Relaxed point defects in NbTa2C3 (P-3m1)

Each is one defect in a periodic cell, named by the atoms that it adds and removes. Nearby atoms may have rearranged, and its site needn't be the most stable one. Unless it was free, the lattice is the bulk crystal's, which may come from another functional.

One C vacancy (C26Nb9Ta18), relaxed in r2SCAN:
53
Lattice="9.4791 0 0 -4.7396 8.2092 0 4.7396 2.7364 7.7431" pbc="T T T"
Nb 3.118 0.024 0.035
Nb 6.361 0.024 0.035
Nb 0 5.425 0.035
C 1.583 0.91 1.302
C 4.74 0.911 1.323
C 7.896 0.91 1.302
C 0 3.652 1.302
C 3.169 3.654 1.307
C 6.31 3.654 1.307
C -1.579 6.386 1.323
C 1.579 6.386 1.323
C 4.74 6.374 1.307
Ta 0 7.297 2.546
Ta 3.157 1.821 2.579
Ta 6.323 1.821 2.579
Ta 9.479 1.824 2.599
Ta 1.575 4.56 2.579
Ta 4.74 4.561 2.571
Ta 7.904 4.56 2.579
Ta 3.158 7.302 2.579
Ta 6.321 7.302 2.579
C 1.578 2.736 3.862
C 4.74 2.747 3.877
C 7.901 2.736 3.862
C 3.169 5.467 3.877
C 6.31 5.467 3.877
C 9.479 5.468 3.883
C 1.584 8.211 3.883
C 4.74 8.211 3.862
C 7.895 8.211 3.883
Ta 9.479 3.688 5.135
Ta 3.125 9.101 5.135
Ta 6.354 9.101 5.135
Ta 3.121 3.626 5.188
Ta 6.358 3.626 5.188
Ta 1.594 6.377 5.18
Ta 4.74 6.43 5.188
Ta 7.885 6.377 5.18
Ta 0 9.138 5.18
C 4.74 4.561 6.405
C 7.901 4.558 6.43
C 11.058 4.558 6.43
C 3.161 7.299 6.43
C 6.318 7.299 6.43
C 1.583 10.033 6.43
C 7.896 10.033 6.43
C 9.479 7.297 6.453
Nb 9.479 5.417 7.72
Nb 6.34 5.485 7.733
Nb 12.618 5.485 7.733
Nb 1.628 8.237 7.72
Nb 7.851 8.237 7.72
Nb 9.479 10.922 7.733
